Relaxed point defects in Zn2GeTe4 (I-4)

Each is one defect in a periodic cell, named by the atoms that it adds and removes. Nearby atoms may have rearranged, and its site needn't be the most stable one. Unless it was free, the lattice is the bulk crystal's, which may come from another functional.

One Te vacancy (Ge8Te31Zn16, charge +2), relaxed in r2SCAN:
55
Lattice="-11.8998 0 0 0 -11.8998 0 -5.9499 -5.9499 11.9883" pbc="T T T"
Ge -2.968 -8.961 0.033
Ge -8.939 -8.934 0.006
Zn -5.954 -5.937 0.03
Ge -3.021 -2.97 0.022
Zn -11.835 -5.93 0.053
Te -10.253 -10.548 1.603
Te -4.305 -10.523 1.649
Te -7.576 -7.369 1.593
Te -1.635 -7.34 1.589
Te -4.319 -4.565 1.636
Te -10.182 -4.543 1.638
Te -7.556 -1.397 1.577
Te -1.622 -1.401 1.57
Zn -11.901 -8.956 2.862
Zn -11.949 -3.038 2.892
Zn -5.965 -8.941 2.97
Zn -5.963 -2.973 2.968
Te -10.442 -7.257 4.308
Te -10.427 -13.25 4.385
Te -4.429 -13.24 4.411
Te -7.565 -10.55 4.388
Te -13.562 -10.447 4.357
Te -4.444 -7.291 4.402
Te -13.494 -4.567 4.389
Te -7.522 -4.556 4.407
Zn -8.54 -8.461 5.6
Ge -12.275 -12.131 5.731
Ge -5.968 -11.873 6.018
Ge -11.947 -5.943 5.995
Ge -5.925 -5.863 6.015
Zn -9.004 -2.992 5.994
Zn -3.024 -2.981 5.973
Zn -3.073 -8.865 6.052
Te -13.264 -13.487 7.65
Te -7.311 -13.511 7.554
Te -4.64 -10.321 7.632
Te -13.179 -7.617 7.582
Te -7.268 -7.457 7.615
Te -10.593 -4.387 7.591
Te -4.518 -4.388 7.641
Zn -14.921 -11.892 9.016
Zn -14.766 -5.994 8.972
Zn -8.964 -5.93 8.992
Zn -8.519 -12.199 9.43
Te -13.297 -16.201 10.394
Te -7.376 -16.244 10.395
Te -16.457 -13.509 10.415
Te -10.482 -13.52 10.424
Te -13.292 -10.311 10.369
Te -7.3 -10.202 10.44
Te -10.5 -7.583 10.359
Te -16.383 -7.544 10.361
Ge -14.845 -8.918 11.966
Zn -17.829 -5.977 11.956
Zn -11.869 -5.963 11.971

One Te vacancy (Ge8Te31Zn16, charge +1, atomic moments summing to 0.6 μB), relaxed in r2SCAN:
55
Lattice="-11.8998 0 0 0 -11.8998 0 -5.9499 -5.9499 11.9883" pbc="T T T"
Ge -2.995 -8.97 0.016
Zn -11.85 -5.954 0.043
Zn -5.962 -5.947 0.007
Ge -3.022 -2.964 0.02
Te -10.272 -10.534 1.624
Te -4.325 -10.543 1.625
Te -7.584 -7.372 1.578
Te -1.644 -7.366 1.575
Te -4.328 -4.567 1.622
Te -10.226 -4.539 1.627
Te -7.571 -1.408 1.568
Te -1.622 -1.412 1.591
Zn -11.976 -8.997 2.929
Zn -5.97 -8.948 2.949
Zn -11.92 -2.994 2.981
Zn -5.968 -2.972 2.964
Te -10.468 -7.257 4.304
Te -10.429 -13.248 4.406
Te -4.42 -13.233 4.404
Te -13.488 -10.538 4.437
Te -7.571 -10.547 4.38
Te -4.435 -7.319 4.387
Te -13.505 -4.582 4.374
Te -7.518 -4.563 4.408
Zn -8.583 -8.477 5.597
Zn -9.022 -2.955 5.944
Zn -14.863 -14.843 5.981
Ge -5.966 -11.864 6.012
Zn -3.016 -8.924 5.988
Ge -11.958 -5.931 5.997
Ge -5.922 -5.897 5.994
Ge -11.853 -11.779 6.113
Te -7.319 -13.505 7.544
Te -13.266 -13.468 7.599
Te -4.634 -10.311 7.619
Te -13.193 -7.605 7.58
Te -7.29 -7.476 7.601
Te -10.591 -4.379 7.584
Te -4.528 -4.386 7.597
Zn -14.898 -11.935 8.952
Zn -14.796 -5.986 8.957
Zn -8.975 -5.937 8.979
Zn -8.549 -12.198 9.409
Te -10.511 -7.597 10.346
Te -7.384 -16.254 10.391
Te -13.315 -16.226 10.398
Te -16.459 -13.51 10.395
Te -10.512 -13.538 10.388
Te -13.313 -10.321 10.356
Te -7.315 -10.214 10.431
Te -16.404 -7.537 10.37
Ge -14.908 -14.895 11.987
Ge -14.863 -8.934 11.961
Zn -17.837 -5.969 11.985
Zn -11.898 -5.974 11.958

One Zn vacancy (Ge8Te32Zn15, charge -2), relaxed in r2SCAN:
55
Lattice="-11.8998 0 0 0 -11.8998 0 -5.9499 -5.9499 11.9883" pbc="T T T"
Ge -8.94 -8.93 0.087
Ge -2.981 -2.968 0.084
Te -10.234 -10.511 1.618
Te -4.311 -10.484 1.581
Te -1.617 -7.387 1.56
Te -7.546 -7.316 1.601
Te -4.344 -4.604 1.613
Te -10.265 -4.528 1.584
Te -7.565 -1.438 1.56
Te -1.655 -1.394 1.582
Zn -11.835 -8.935 2.923
Zn -11.967 -2.965 2.905
Zn -5.975 -8.946 2.952
Zn -5.918 -2.968 2.96
Te -10.382 -13.301 4.399
Te -4.387 -13.231 4.379
Te -7.543 -10.553 4.353
Te -13.44 -10.491 4.388
Te -10.362 -7.283 4.402
Te -4.428 -7.345 4.412
Te -13.454 -4.59 4.386
Te -7.496 -4.545 4.404
Zn -8.929 -14.873 6.031
Ge -11.911 -11.897 5.98
Ge -5.976 -11.9 6.004
Zn -14.88 -8.932 6.024
Zn -8.922 -8.923 5.95
Ge -11.919 -5.946 6.008
Ge -5.962 -5.948 6.004
Zn -2.977 -2.97 5.954
Te -13.266 -13.466 7.585
Te -7.27 -13.527 7.644
Te -10.512 -10.36 7.569
Te -4.617 -10.318 7.616
Te -13.239 -7.534 7.612
Te -7.319 -7.521 7.595
Te -10.546 -4.401 7.605
Te -4.557 -4.411 7.583
Zn -14.879 -11.884 8.992
Zn -8.911 -11.943 8.991
Zn -14.889 -6.017 9.045
Zn -8.901 -5.918 9.034
Te -13.354 -16.224 10.418
Te -7.356 -16.227 10.391
Te -16.407 -13.504 10.415
Te -10.525 -13.482 10.388
Te -13.295 -10.307 10.394
Te -7.411 -10.284 10.414
Te -10.463 -7.563 10.411
Te -16.466 -7.542 10.413
Ge -8.916 -14.891 11.904
Ge -14.911 -8.903 11.903
Zn -11.894 -17.844 11.98
Zn -17.842 -11.891 11.983
Zn -11.902 -11.896 11.986

One Ge vacancy (Ge7Te32Zn16, charge -4), relaxed in r2SCAN:
55
Lattice="-11.8998 0 0 0 -11.8998 0 -5.9499 -5.9499 11.9883" pbc="T T T"
Ge -8.96 -8.967 0.022
Zn -11.901 -5.953 0.018
Ge -8.923 -2.993 0.01
Ge -2.974 -2.949 0.01
Zn -11.908 -11.897 0.058
Te -4.303 -10.514 1.605
Te -7.531 -7.389 1.579
Te -1.599 -7.388 1.586
Te -10.277 -4.568 1.61
Te -4.367 -4.555 1.584
Te -7.558 -1.394 1.581
Te -10.286 -10.527 1.686
Te -1.61 -1.422 1.657
Zn -5.926 -8.966 3.005
Zn -5.972 -2.958 2.998
Zn -12.001 -8.997 3.104
Zn -11.808 -2.955 3.086
Te -4.396 -13.268 4.397
Te -7.525 -10.529 4.394
Te -4.374 -7.378 4.436
Te -10.353 -7.285 4.384
Te -13.489 -4.595 4.399
Te -7.53 -4.523 4.429
Te -10.509 -13.184 4.487
Te -13.302 -10.635 4.536
Zn -9.008 -14.722 5.878
Zn -14.786 -9.076 5.898
Ge -5.962 -11.899 5.989
Ge -11.92 -5.953 5.991
Ge -5.944 -5.945 5.964
Zn -14.768 -14.827 6.103
Zn -9.006 -8.955 6.068
Te -13.222 -13.353 7.485
Te -10.554 -10.329 7.525
Te -7.313 -13.463 7.589
Te -4.603 -10.344 7.584
Te -13.237 -7.553 7.602
Te -7.291 -7.512 7.563
Te -10.558 -4.372 7.572
Te -4.58 -4.389 7.565
Zn -14.88 -12.051 8.887
Zn -8.94 -11.734 8.859
Zn -8.947 -5.965 8.934
Zn -14.834 -5.945 8.936
Te -10.479 -13.449 10.284
Te -13.385 -10.322 10.346
Te -7.402 -16.264 10.407
Te -13.31 -16.221 10.388
Te -16.472 -13.524 10.419
Te -7.344 -10.282 10.432
Te -16.411 -7.51 10.414
Te -10.501 -7.548 10.377
Zn -11.908 -11.911 11.922
Zn -11.884 -17.835 11.977
Ge -8.972 -14.837 11.96

One Ge vacancy (Ge7Te32Zn16, charge -2, atomic moments summing to 1.2 μB), relaxed in r2SCAN:
55
Lattice="-11.8998 0 0 0 -11.8998 0 -5.9499 -5.9499 11.9883" pbc="T T T"
Zn -11.91 -11.893 0.031
Zn -5.965 -11.906 0.019
Ge -8.955 -8.924 0.012
Ge -2.977 -2.959 0.008
Te -10.316 -10.471 1.64
Te -4.296 -10.522 1.608
Te -7.542 -7.373 1.588
Te -1.63 -7.361 1.561
Te -10.283 -4.592 1.573
Te -4.34 -4.543 1.598
Te -7.608 -1.42 1.61
Te -1.58 -1.446 1.636
Zn -5.943 -8.971 2.99
Zn -5.925 -2.94 2.998
Zn -12.005 -8.929 3.071
Zn -11.791 -2.99 3.072
Te -4.36 -13.219 4.402
Te -7.544 -10.545 4.389
Te -4.385 -7.362 4.41
Te -10.351 -7.24 4.371
Te -13.473 -4.597 4.386
Te -7.476 -4.561 4.4
Te -10.536 -13.288 4.64
Te -13.101 -10.534 4.758
Zn -14.8 -8.999 5.938
Zn -8.942 -2.951 5.937
Zn -14.785 -14.835 6.044
Ge -5.965 -11.896 5.993
Zn -8.993 -8.92 6.004
Ge -5.938 -5.966 5.98
Ge -11.918 -5.944 6.006
Te -13.155 -13.497 7.522
Te -10.657 -10.259 7.462
Te -7.314 -13.458 7.604
Te -4.591 -10.342 7.576
Te -13.254 -7.503 7.636
Te -7.293 -7.544 7.576
Te -10.536 -4.391 7.593
Te -4.592 -4.377 7.557
Zn -14.826 -12.01 8.831
Zn -9.033 -11.787 8.798
Zn -8.942 -5.986 8.952
Zn -14.879 -5.926 8.973
Te -10.498 -13.473 10.319
Te -7.404 -16.264 10.393
Te -13.327 -16.233 10.418
Te -16.429 -13.5 10.37
Te -13.367 -10.314 10.352
Te -7.424 -10.284 10.365
Te -10.507 -7.565 10.389
Te -16.441 -7.532 10.395
Zn -11.903 -11.892 11.944
Zn -5.98 -11.891 11.941
Ge -8.969 -14.854 11.957
Ge -14.895 -8.949 11.978

One Ge vacancy (Ge7Te32Zn16, charge -3, atomic moments summing to 0.6 μB), relaxed in r2SCAN:
55
Lattice="-11.8998 0 0 0 -11.8998 0 -5.9499 -5.9499 11.9883" pbc="T T T"
Zn -0.024 -11.891 0.05
Ge -8.973 -8.956 0.027
Ge -8.951 -2.98 0.037
Te -4.307 -10.521 1.583
Te -7.544 -7.389 1.592
Te -1.618 -7.402 1.589
Te -10.31 -4.607 1.572
Te -4.352 -4.569 1.575
Te -1.598 -1.475 1.622
Te -7.544 -1.402 1.604
Te -10.287 -10.528 1.675
Zn -5.92 -8.967 2.994
Zn -5.894 -2.937 3.006
Zn -11.978 -8.982 3.087
Zn -11.803 -2.993 3.08
Te -10.398 -13.255 4.408
Te -4.331 -13.217 4.432
Te -7.517 -10.522 4.394
Te -4.343 -7.389 4.422
Te -10.348 -7.226 4.361
Te -13.49 -4.563 4.432
Te -7.464 -4.531 4.408
Te -13.029 -10.583 4.805
Zn -8.975 -14.78 5.88
Zn -14.766 -9.042 5.947
Ge -5.956 -11.888 5.997
Zn -8.957 -8.888 6
Ge -5.913 -5.961 5.956
Ge -11.923 -5.937 6.002
Zn -14.726 -14.802 6.155
Te -10.641 -10.22 7.427
Te -7.334 -13.454 7.587
Te -13.174 -13.342 7.57
Te -4.592 -10.347 7.595
Te -13.26 -7.492 7.644
Te -7.276 -7.513 7.576
Te -10.542 -4.366 7.564
Te -4.602 -4.369 7.562
Zn -9.072 -11.796 8.764
Zn -14.887 -12.045 8.926
Zn -8.951 -5.968 8.932
Zn -14.901 -5.92 8.976
Te -10.572 -13.483 10.255
Te -10.511 -7.578 10.348
Te -7.421 -16.27 10.401
Te -13.34 -16.243 10.414
Te -16.489 -13.555 10.396
Te -13.418 -10.31 10.381
Te -7.446 -10.334 10.367
Te -16.447 -7.53 10.42
Ge -9.001 -14.829 11.937
Zn -11.932 -11.907 11.925
Zn -5.997 -11.93 11.958
Ge -8.943 -8.923 11.974
Zn -11.909 -5.974 11.966

One Ge vacancy (Ge7Te32Zn16, charge -1, atomic moments summing to 0.6 μB), relaxed in r2SCAN:
55
Lattice="-11.8998 0 0 0 -11.8998 0 -5.9499 -5.9499 11.9883" pbc="T T T"
Zn -0.044 -11.887 0.003
Zn -6.011 -0.033 0.008
Ge -8.983 -8.929 0.054
Te -10.346 -4.632 1.509
Te -4.329 -10.544 1.58
Te -7.558 -7.374 1.621
Te -1.633 -7.449 1.63
Te -4.326 -4.572 1.567
Te -7.611 -1.454 1.637
Te -1.604 -1.48 1.577
Te -10.313 -10.534 1.657
Zn -5.911 -8.957 2.985
Zn -11.815 -3.02 2.999
Zn -5.852 -2.937 2.989
Zn -11.889 -8.955 3.149
Te -10.356 -13.361 4.436
Te -4.318 -13.177 4.418
Te -7.53 -10.51 4.394
Te -4.283 -7.413 4.425
Te -10.326 -7.149 4.353
Te -7.384 -4.6 4.364
Te -13.485 -4.54 4.407
Te -12.719 -10.542 5.147
Zn -8.914 -8.802 5.937
Zn -8.879 -3.009 5.891
Ge -5.948 -11.861 5.99
Ge -5.87 -6.001 5.971
Ge -11.919 -5.881 6.005
Zn -14.769 -14.802 6.102
Zn -14.706 -8.993 6.062
Te -10.771 -10.079 7.322
Te -4.632 -4.337 7.548
Te -13.153 -13.475 7.608
Te -7.359 -13.424 7.563
Te -4.566 -10.345 7.601
Te -7.268 -7.536 7.595
Te -10.51 -4.344 7.563
Te -13.272 -7.376 7.691
Zn -9.192 -11.862 8.696
Zn -14.869 -12.04 8.905
Zn -8.949 -5.97 8.933
Zn -14.973 -5.86 9.017
Te -10.602 -13.502 10.311
Te -7.53 -10.369 10.281
Te -10.535 -7.57 10.349
Te -7.428 -16.254 10.38
Te -16.474 -13.556 10.383
Te -13.416 -10.311 10.364
Te -16.487 -7.549 10.386
Te -13.374 -16.241 10.452
Ge -9 -14.859 11.95
Zn -6.064 -11.958 11.92
Ge -8.957 -8.939 11.941
Zn -11.955 -11.883 11.95
Ge -14.935 -8.944 11.984

One interstitial Te atom (Ge8Te33Zn16, charge -2), loosely relaxed in r2SCAN:
57
Lattice="-11.8998 0 0 0 -11.8998 0 -5.9499 -5.9499 11.9883" pbc="T T T"
Zn -5.937 -11.784 0.019
Ge -8.733 -3.076 0.079
Ge -2.756 -9.035 0.154
Te -7.615 -7.351 1.509
Te -1.265 -1.055 1.474
Te -10.313 -10.458 1.593
Te -7.541 -1.214 1.614
Te -4.418 -10.542 1.711
Te -1.523 -7.161 1.672
Te -5.421 -5.079 1.738
Te -10.339 -4.583 1.651
Te -3.089 -3.777 2
Zn -11.813 -2.866 2.938
Zn -5.966 -8.871 2.972
Zn -11.915 -8.841 2.993
Zn -6.298 -2.936 3.111
Te -4.391 -13.458 4.337
Te -13.476 -10.489 4.395
Te -7.501 -10.502 4.364
Te -10.318 -13.216 4.499
Te -10.233 -7.443 4.466
Te -4.408 -7.296 4.477
Te -13.247 -4.592 4.489
Te -7.728 -4.546 4.639
Ge -5.885 -11.918 5.9
Ge -11.939 -11.861 6.027
Zn -14.844 -8.88 6.02
Zn -14.829 -3.077 5.995
Zn -8.84 -9.027 6.074
Ge -11.726 -6.003 6.072
Ge -5.998 -5.94 6.064
Zn -8.99 -14.786 6.228
Te -4.566 -10.312 7.515
Te -13.266 -13.493 7.584
Te -7.231 -13.395 7.631
Te -10.541 -10.34 7.641
Te -13.16 -7.534 7.625
Te -4.552 -4.41 7.624
Te -7.276 -7.561 7.668
Te -10.587 -4.378 7.746
Zn -14.94 -11.928 8.883
Zn -8.9 -11.876 9.002
Zn -14.8 -5.971 8.97
Zn -8.875 -5.939 8.998
Te -7.218 -16.283 10.244
Te -13.287 -10.397 10.168
Te -10.241 -13.672 10.343
Te -7.289 -10.209 10.291
Te -16.233 -7.669 10.345
Te -13.359 -16.162 10.397
Te -16.496 -13.476 10.353
Te -10.49 -7.477 10.404
Zn -12.06 -12.26 11.499
Zn -17.525 -5.872 11.714
Ge -8.592 -8.534 11.817
Ge -14.979 -14.86 11.983
Zn -5.943 -11.818 11.968

One interstitial Te atom (Ge8Te33Zn16, charge -1, atomic moments summing to 0.6 μB), loosely relaxed in r2SCAN:
57
Lattice="-11.8998 0 0 0 -11.8998 0 -5.9499 -5.9499 11.9883" pbc="T T T"
Zn -5.924 -11.806 0.033
Ge -9.01 -8.92 0.011
Zn -11.9 -5.885 0.009
Ge -2.845 -8.97 0.055
Te -7.589 -7.393 1.546
Te -1.227 -1.087 1.499
Te -10.291 -10.457 1.622
Te -1.598 -7.228 1.638
Te -10.263 -4.562 1.61
Te -7.596 -1.287 1.565
Te -4.325 -10.521 1.662
Te -5.382 -5.114 1.79
Te -3.079 -3.759 2.01
Zn -11.947 -8.875 2.991
Zn -5.91 -8.897 2.993
Zn -11.774 -2.897 2.97
Zn -6.328 -2.976 3.101
Te -4.422 -13.448 4.304
Te -13.49 -10.508 4.409
Te -7.455 -10.532 4.37
Te -10.268 -7.415 4.416
Te -10.299 -13.218 4.514
Te -4.378 -7.309 4.504
Te -13.229 -4.611 4.49
Te -7.735 -4.562 4.654
Ge -5.87 -11.936 5.927
Ge -11.932 -11.865 6.026
Zn -8.854 -8.998 6.009
Zn -14.826 -3.055 5.962
Zn -14.833 -8.898 6.052
Ge -11.723 -6.016 6.086
Ge -5.985 -5.943 6.06
Zn -8.981 -14.787 6.243
Te -4.568 -10.326 7.539
Te -13.273 -13.489 7.583
Te -10.529 -10.317 7.608
Te -7.284 -7.563 7.644
Te -13.147 -7.541 7.646
Te -4.553 -4.383 7.604
Te -7.221 -13.402 7.654
Te -10.588 -4.388 7.748
Zn -14.932 -11.923 8.918
Zn -14.793 -5.946 8.934
Zn -8.891 -11.85 8.975
Zn -8.87 -5.941 8.995
Te -13.312 -10.344 10.223
Te -7.254 -16.247 10.291
Te -10.323 -13.616 10.285
Te -7.28 -10.228 10.306
Te -16.306 -7.607 10.287
Te -13.35 -16.181 10.414
Te -16.477 -13.48 10.384
Te -10.465 -7.486 10.416
Zn -12.082 -12.21 11.558
Zn -17.534 -17.73 11.761
Ge -8.568 -8.539 11.82
Ge -14.784 -8.965 11.977

One interstitial Zn atom (Ge8Te32Zn17, charge +2), relaxed in r2SCAN:
57
Lattice="-11.8998 0 0 0 -11.8998 0 -5.9499 -5.9499 11.9883" pbc="T T T"
Te -1.426 -7.421 1.473
Te -4.472 -4.411 1.482
Te -10.237 -10.507 1.594
Te -4.301 -10.482 1.6
Te -7.599 -7.314 1.566
Te -10.214 -4.51 1.592
Te -1.626 -1.359 1.589
Te -7.562 -1.328 1.565
Zn -6.023 -8.955 2.862
Zn -11.823 -2.884 2.876
Zn -2.942 -5.921 2.985
Zn -11.808 -8.985 3.066
Zn -6.008 -2.849 3.052
Te -10.322 -13.218 4.384
Te -4.392 -13.182 4.396
Te -13.445 -10.523 4.396
Te -7.525 -10.497 4.378
Te -10.317 -7.266 4.374
Te -7.51 -4.55 4.354
Te -4.475 -7.432 4.488
Te -13.362 -4.383 4.5
Zn -8.911 -14.836 5.979
Ge -11.867 -11.869 5.996
Ge -5.971 -11.845 5.993
Zn -8.89 -8.879 5.991
Ge -11.866 -5.992 6.024
Ge -5.965 -5.833 6.013
Zn -3.03 -14.722 6.077
Zn -14.789 -8.972 6.063
Te -7.28 -13.453 7.585
Te -13.199 -13.425 7.627
Te -10.527 -10.277 7.573
Te -4.598 -10.303 7.597
Te -13.223 -7.52 7.635
Te -7.248 -7.476 7.583
Te -10.545 -4.36 7.563
Te -4.574 -4.33 7.61
Zn -8.906 -11.86 8.926
Zn -8.892 -5.907 8.948
Zn -14.858 -11.859 8.967
Zn -14.851 -5.919 8.986
Te -16.417 -13.482 10.343
Te -10.48 -13.454 10.338
Te -7.351 -10.24 10.344
Te -13.304 -16.187 10.374
Te -7.372 -16.177 10.383
Te -13.331 -10.217 10.359
Te -16.435 -7.509 10.372
Te -10.453 -7.519 10.352
Zn -11.877 -17.816 11.945
Ge -8.987 -14.86 11.938
Zn -11.982 -11.925 11.883
Zn -17.727 -11.773 11.883
Ge -8.863 -8.85 11.925
Zn -5.94 -17.804 11.968
Ge -14.887 -14.858 11.966
Ge -14.864 -8.853 11.969

One interstitial Ge atom (Ge9Te32Zn16, charge +4), loosely relaxed in r2SCAN:
57
Lattice="-11.8998 0 0 0 -11.8998 0 -5.9499 -5.9499 11.9883" pbc="T T T"
Te -1.409 -7.491 1.506
Te -4.547 -4.411 1.49
Te -10.272 -10.551 1.599
Te -4.294 -10.549 1.62
Te -7.633 -7.371 1.591
Te -10.208 -4.551 1.62
Te -7.559 -1.369 1.559
Te -1.643 -1.376 1.603
Zn -6.038 -9.031 2.815
Zn -11.811 -2.89 2.829
Ge -2.971 -5.945 2.963
Zn -11.772 -9.05 3.181
Zn -6.07 -2.84 3.17
Te -10.336 -13.277 4.4
Te -4.403 -13.185 4.409
Te -13.447 -10.596 4.407
Te -7.52 -10.506 4.403
Te -10.295 -7.296 4.405
Te -7.545 -4.598 4.371
Te -4.463 -7.473 4.509
Te -13.376 -4.432 4.52
Zn -8.933 -14.879 6.006
Ge -11.868 -11.926 6.018
Ge -5.991 -11.87 6.018
Zn -8.878 -8.92 6.033
Zn -3.103 -14.718 6.116
Zn -14.726 -9.07 6.111
Ge -11.856 -6.103 6.081
Ge -5.998 -5.812 6.063
Te -13.213 -13.481 7.639
Te -7.29 -13.498 7.6
Te -10.545 -10.311 7.585
Te -4.618 -10.319 7.61
Te -7.238 -7.499 7.611
Te -10.583 -4.405 7.578
Te -13.249 -7.573 7.689
Te -4.587 -4.348 7.653
Zn -8.923 -11.901 8.912
Zn -14.881 -11.904 8.972
Zn -14.872 -5.948 9.034
Zn -8.917 -5.949 8.969
Te -10.505 -13.486 10.336
Te -13.309 -16.216 10.385
Te -7.394 -16.204 10.392
Te -16.447 -13.527 10.363
Te -13.346 -10.256 10.367
Te -7.367 -10.295 10.354
Te -16.462 -7.559 10.375
Te -10.475 -7.577 10.363
Ge -9.055 -14.929 11.92
Zn -12.068 -12.026 11.861
Zn -17.699 -11.763 11.88
Ge -8.83 -8.858 11.913
Zn -11.883 -5.946 11.944
Ge -14.906 -14.909 11.972
Ge -14.887 -8.89 11.974
Zn -5.957 -5.941 11.958

One interstitial Ge atom (Ge9Te32Zn16, charge +2), relaxed in r2SCAN:
57
Lattice="-11.8998 0 0 0 -11.8998 0 -5.9499 -5.9499 11.9883" pbc="T T T"
Ge -8.932 -2.962 0.009
Te -1.45 -7.571 1.504
Te -4.486 -4.462 1.484
Te -10.253 -10.554 1.587
Te -4.348 -10.534 1.613
Te -7.595 -7.387 1.59
Te -10.236 -4.569 1.63
Te -7.55 -1.41 1.596
Te -1.658 -1.401 1.594
Ge -1.783 -4.877 1.843
Zn -5.915 -8.899 2.992
Zn -11.77 -2.855 2.994
Zn -5.991 -2.898 3.128
Zn -11.763 -9.065 3.15
Te -10.269 -13.165 4.412
Te -4.392 -13.197 4.435
Te -13.465 -10.559 4.424
Te -7.491 -10.491 4.383
Te -10.307 -7.294 4.39
Te -4.339 -7.267 4.372
Te -7.507 -4.591 4.398
Te -13.384 -4.378 4.568
Zn -8.903 -14.862 5.986
Ge -11.887 -11.892 6.025
Ge -5.984 -11.852 6.018
Zn -8.884 -8.931 6.011
Zn -2.992 -8.924 5.99
Ge -11.877 -6.024 6.023
Ge -5.938 -5.963 5.984
Zn -3.116 -14.747 6.158
Te -10.568 -4.372 7.548
Te -13.223 -13.454 7.65
Te -7.286 -13.472 7.608
Te -10.54 -10.304 7.598
Te -4.621 -10.294 7.602
Te -13.26 -7.545 7.612
Te -7.272 -7.529 7.602
Te -4.646 -4.407 7.631
Zn -14.874 -11.85 8.941
Zn -8.937 -11.907 8.946
Zn -8.913 -5.924 8.908
Zn -14.9 -5.975 8.986
Te -16.388 -13.548 10.302
Te -10.517 -13.527 10.327
Te -10.544 -7.482 10.283
Te -13.338 -16.248 10.366
Te -7.393 -16.224 10.372
Te -13.339 -10.264 10.386
Te -7.409 -10.322 10.436
Te -16.459 -7.584 10.389
Ge -9.036 -14.942 11.928
Zn -17.691 -11.952 11.889
Zn -12.02 -12.014 11.878
Ge -9 -8.806 11.877
Zn -11.933 -17.832 11.965
Ge -14.884 -14.909 11.974
Zn -5.964 -5.948 11.958

One interstitial Ge atom (Ge9Te32Zn16, charge +3, atomic moments summing to 0.7 μB), loosely relaxed in r2SCAN:
57
Lattice="-11.8998 0 0 0 -11.8998 0 -5.9499 -5.9499 11.9883" pbc="T T T"
Te -1.35 -7.555 1.412
Te -4.586 -4.38 1.444
Te -10.246 -10.557 1.612
Te -4.295 -10.537 1.623
Te -7.622 -7.363 1.576
Te -10.221 -4.552 1.611
Te -7.576 -1.361 1.575
Te -1.648 -1.386 1.605
Zn -6.045 -9.022 2.834
Zn -11.807 -2.884 2.852
Ge -2.946 -5.953 2.963
Zn -11.778 -9.056 3.152
Zn -6.062 -2.84 3.15
Te -10.322 -13.248 4.398
Te -4.402 -13.193 4.424
Te -13.457 -10.584 4.412
Te -7.535 -10.527 4.392
Te -10.321 -7.286 4.397
Te -7.539 -4.594 4.376
Te -4.525 -7.513 4.559
Te -13.327 -4.352 4.583
Zn -8.93 -14.871 6.002
Ge -11.873 -11.915 6.017
Ge -5.994 -11.87 6.02
Zn -8.896 -8.918 6.007
Zn -3.092 -14.722 6.138
Zn -14.76 -9.056 6.116
Ge -11.858 -6.046 6.078
Ge -6.006 -5.848 6.062
Te -7.289 -13.497 7.604
Te -10.544 -10.309 7.585
Te -4.619 -10.337 7.628
Te -7.265 -7.521 7.61
Te -10.552 -4.391 7.596
Te -13.204 -13.469 7.651
Te -13.244 -7.554 7.671
Te -4.597 -4.365 7.652
Zn -8.926 -11.905 8.921
Zn -14.875 -11.908 8.973
Zn -14.87 -5.95 9.029
Zn -8.924 -5.965 8.966
Te -16.431 -13.531 10.346
Te -10.493 -13.505 10.334
Te -13.31 -16.217 10.386
Te -7.386 -16.245 10.376
Te -13.351 -10.257 10.358
Te -7.377 -10.285 10.351
Te -16.455 -7.555 10.388
Te -10.49 -7.563 10.366
Ge -9.016 -14.942 11.914
Zn -12.041 -12.014 11.851
Zn -17.705 -11.777 11.859
Ge -8.865 -8.868 11.921
Zn -5.951 -17.843 11.983
Ge -14.905 -14.909 11.974
Ge -14.877 -8.892 11.981
Zn -11.89 -5.942 11.959

One interstitial Ge atom (Ge9Te32Zn16, charge +1, atomic moments summing to 0.6 μB), relaxed in r2SCAN:
57
Lattice="-11.8998 0 0 0 -11.8998 0 -5.9499 -5.9499 11.9883" pbc="T T T"
Ge -8.905 -2.982 0.028
Te -1.45 -7.499 1.521
Te -4.47 -4.507 1.53
Te -4.414 -10.553 1.616
Te -10.27 -10.544 1.573
Te -7.612 -7.362 1.581
Te -10.304 -4.568 1.624
Te -7.537 -1.381 1.597
Te -1.668 -1.362 1.593
Ge -1.683 -4.834 1.903
Zn -5.941 -8.895 2.979
Zn -11.782 -2.798 2.978
Zn -11.776 -9.012 3.106
Zn -5.981 -2.903 3.088
Te -10.26 -13.161 4.42
Te -4.391 -13.222 4.44
Te -13.448 -10.537 4.411
Te -7.502 -10.487 4.386
Te -10.288 -7.312 4.407
Te -4.349 -7.282 4.373
Te -7.501 -4.579 4.401
Te -13.379 -4.355 4.574
Zn -8.901 -14.864 5.997
Ge -11.897 -11.896 6.022
Ge -5.984 -11.86 6.008
Zn -8.894 -8.942 6.027
Zn -2.991 -8.93 5.994
Ge -11.867 -6.023 6.017
Ge -5.947 -5.975 5.987
Zn -3.122 -14.76 6.16
Te -13.223 -13.475 7.639
Te -7.293 -13.463 7.615
Te -10.553 -10.312 7.603
Te -4.617 -10.304 7.597
Te -7.27 -7.553 7.606
Te -13.261 -7.539 7.607
Te -10.556 -4.385 7.556
Te -4.65 -4.415 7.63
Zn -14.865 -11.866 8.932
Zn -8.918 -5.959 8.917
Zn -8.945 -11.902 8.97
Zn -14.893 -5.967 8.992
Te -7.385 -16.264 10.326
Te -16.392 -13.549 10.291
Te -10.516 -13.528 10.326
Te -10.554 -7.498 10.296
Te -13.34 -16.231 10.361
Te -13.327 -10.293 10.371
Te -7.401 -10.301 10.422
Te -16.427 -7.585 10.397
Ge -9.014 -14.968 11.943
Zn -17.716 -11.953 11.87
Zn -11.982 -12.003 11.882
Ge -9.011 -8.833 11.91
Zn -5.967 -5.955 11.928
Zn -11.94 -17.831 11.954
Ge -14.89 -14.898 11.972
